Relaxed structures: R-3m PtCoO2(0001) on P63/mmc K3P(0001)

4 cells of PtCoO2(0001) on 1 of K3P(0001), with [11-20] along [11-20]; the film is strained by +0.2% and +0.2% in the plane and +0.1% along its normal. The learned potential PET-MAD placed the film on the substrate, for up to three pairs of terminations. DFT then relaxed up to 6 Å on each side of the interface, with the rest of the substrate held and the rest of the film rigid, and the same atoms of each slab alone.

The interface (8 Co, 15 K, 16 O, 5 P and 8 Pt atoms), relaxed in r2SCAN+rVV10:
52
Lattice="5.6418 0 0 -2.8209 4.8859 0 0 0 50.4" pbc="T T F"
K 0.009 3.259 7.547
P 2.817 1.619 9.305
K -2.812 4.884 9.29
K -0.001 3.256 10.998
K 2.821 1.629 12.628
K 0 0 14.311
P 0 3.257 14.311
K 2.821 1.629 15.995
K 0 3.257 17.612
K 0 0 19.295
P 2.821 1.629 19.295
K 0 3.257 20.978
K 2.821 1.629 22.595
K 0 0 24.279
P 0 3.257 24.279
K 2.821 1.629 25.962
K 0 3.259 27.721
P 2.806 1.642 29.091
K -0.017 0.031 30.839
K -0.021 3.295 30.938
O -0.016 1.665 32.934
O -1.424 4.103 32.935
O 1.391 4.103 32.934
O 2.804 1.661 32.955
Co 1.397 0.849 33.887
Co 4.211 0.849 33.887
Co -0.017 3.29 33.909
Co 2.804 3.286 33.887
O -0.016 0.032 34.87
O 2.804 0.034 34.87
O -1.428 2.475 34.87
O 1.395 2.475 34.87
Pt -0.016 0.032 36.851
Pt 2.805 0.033 36.852
Pt -1.427 2.474 36.852
Pt 1.396 2.474 36.852
O -0.016 0.031 38.858
O 2.805 0.031 38.858
O -1.426 2.474 38.858
O 1.395 2.474 38.858
Co -0.016 1.66 39.817
Co 2.805 1.66 39.817
Co -1.427 4.103 39.817
Co 1.394 4.103 39.817
O 1.395 0.846 40.751
O 4.216 0.846 40.751
O -0.015 3.289 40.751
O 2.805 3.289 40.751
Pt 1.397 0.868 42.854
Pt 4.218 0.868 42.854
Pt -0.014 3.311 42.854
Pt 2.807 3.311 42.854

The slab of P63/mmc K3P(0001) alone (15 K and 5 P atoms), relaxed in r2SCAN+rVV10:
20
Lattice="5.6418 0 0 -2.8209 4.8859 0 0 0 38.4" pbc="T T F"
K 0.009 3.259 7.501
K -2.812 4.884 9.244
P 2.817 1.619 9.259
K -0.001 3.256 10.952
K 2.821 1.629 12.582
K 0 0 14.266
P 0 3.257 14.266
K 2.821 1.629 15.949
K 0 3.257 17.566
K 0 0 19.249
P 2.821 1.629 19.249
K 0 3.257 20.932
K 2.821 1.629 22.549
K 0 0 24.233
P 0 3.257 24.233
K 2.821 1.629 25.916
K 0 3.257 27.533
K 0 0 29.216
P 2.821 1.629 29.216
K 0 3.257 30.899

The strained slab of R-3m PtCoO2(0001) alone (8 Co, 16 O and 8 Pt atoms), relaxed in r2SCAN+rVV10:
32
Lattice="5.6418 0 0 -2.8209 4.8859 0 0 0 23.04" pbc="T T F"
O -0.016 1.66 6.578
O 2.805 1.66 6.578
O -1.426 4.103 6.578
O 1.395 4.103 6.578
Co 1.394 0.846 7.459
Co 4.215 0.846 7.459
Co -0.016 3.289 7.459
Co 2.805 3.289 7.459
O -0.016 0.032 8.46
O 2.805 0.032 8.46
O -1.427 2.475 8.46
O 1.395 2.474 8.46
Pt -0.016 0.03 10.439
Pt 2.805 0.03 10.439
Pt -1.426 2.473 10.439
Pt 1.394 2.473 10.439
O -0.017 0.029 12.443
O 2.804 0.029 12.443
O -1.427 2.472 12.443
O 1.393 2.472 12.443
Co -0.017 1.657 13.402
Co 2.804 1.657 13.402
Co -1.428 4.1 13.402
Co 1.393 4.1 13.402
O 1.394 0.844 14.336
O 4.215 0.844 14.336
O -0.017 3.287 14.336
O 2.804 3.287 14.336
Pt 1.396 0.865 16.439
Pt 4.217 0.865 16.439
Pt -0.015 3.308 16.439
Pt 2.806 3.308 16.439

The interface (8 Co, 15 K, 16 O, 5 P and 8 Pt atoms), relaxed in r2SCAN+rVV10:
52
Lattice="5.6418 0 0 -2.8209 4.8859 0 0 0 48" pbc="T T F"
K 0.009 3.259 6.515
P 2.817 1.619 8.274
K -2.812 4.884 8.258
K -0.001 3.256 9.967
K 2.821 1.629 11.597
K 0 0 13.28
P 0 3.257 13.28
K 2.821 1.629 14.964
K 0 3.257 16.58
K 0 0 18.264
P 2.821 1.629 18.264
K 0 3.257 19.947
K 2.821 1.629 21.564
K 0 0 23.247
P 0 3.257 23.247
K 2.821 1.629 24.931
K -0.011 3.117 26.468
P 2.551 1.185 28.022
K 2.581 4.326 29.143
K -0.447 2.625 29.581
Pt 2.509 0.942 30.236
Pt 1.401 4.666 32.015
Pt 0.847 1.951 32.077
Pt -1.226 4.378 32.099
O 0.231 1.893 34.032
O 1.639 4.318 34.029
O 3.035 1.863 34.053
O -1.212 4.273 34.086
Co 1.637 1.058 35.01
Co 4.435 1.058 34.989
Co 0.221 3.49 35.007
Co 3.031 3.467 35.006
O 0.213 0.235 35.968
O 3.042 0.236 35.972
O -1.19 2.67 35.974
O 1.624 2.674 35.974
Pt 0.218 0.231 37.975
Pt 3.039 0.231 37.975
Pt -1.192 2.675 37.975
Pt 1.629 2.675 37.975
O 0.221 0.23 39.945
O 3.042 0.23 39.945
O -1.189 2.673 39.945
O 1.632 2.673 39.945
Co 0.221 1.86 40.94
Co 3.042 1.86 40.94
Co -1.189 4.303 40.94
Co 1.632 4.303 40.94
O 1.633 1.047 41.808
O 4.453 1.047 41.808
O 0.222 3.49 41.808
O 3.043 3.49 41.808

The strained slab of R-3m PtCoO2(0001) alone (8 Co, 16 O and 8 Pt atoms), relaxed in r2SCAN+rVV10:
32
Lattice="5.6418 0 0 -2.8209 4.8859 0 0 0 23.04" pbc="T T F"
Pt 0.119 1.635 6.627
Pt 2.94 1.635 6.627
Pt -1.291 4.078 6.627
Pt 1.53 4.078 6.627
O 0.12 1.633 8.671
O 2.941 1.633 8.671
O -1.29 4.077 8.671
O 1.531 4.077 8.671
Co 1.53 0.82 9.632
Co 4.351 0.82 9.632
Co 0.12 3.262 9.631
Co 2.941 3.262 9.631
O 0.12 0.004 10.602
O 2.941 0.004 10.602
O -1.29 2.448 10.602
O 1.531 2.448 10.602
Pt 0.122 0.006 12.605
Pt 2.943 0.006 12.605
Pt -1.288 2.449 12.605
Pt 1.532 2.449 12.605
O 0.125 0.005 14.576
O 2.946 0.005 14.576
O -1.285 2.448 14.576
O 1.536 2.448 14.576
Co 0.125 1.635 15.571
Co 2.946 1.635 15.571
Co -1.285 4.078 15.571
Co 1.536 4.078 15.571
O 1.536 0.822 16.439
O 4.357 0.822 16.439
O 0.126 3.264 16.439
O 2.947 3.264 16.439
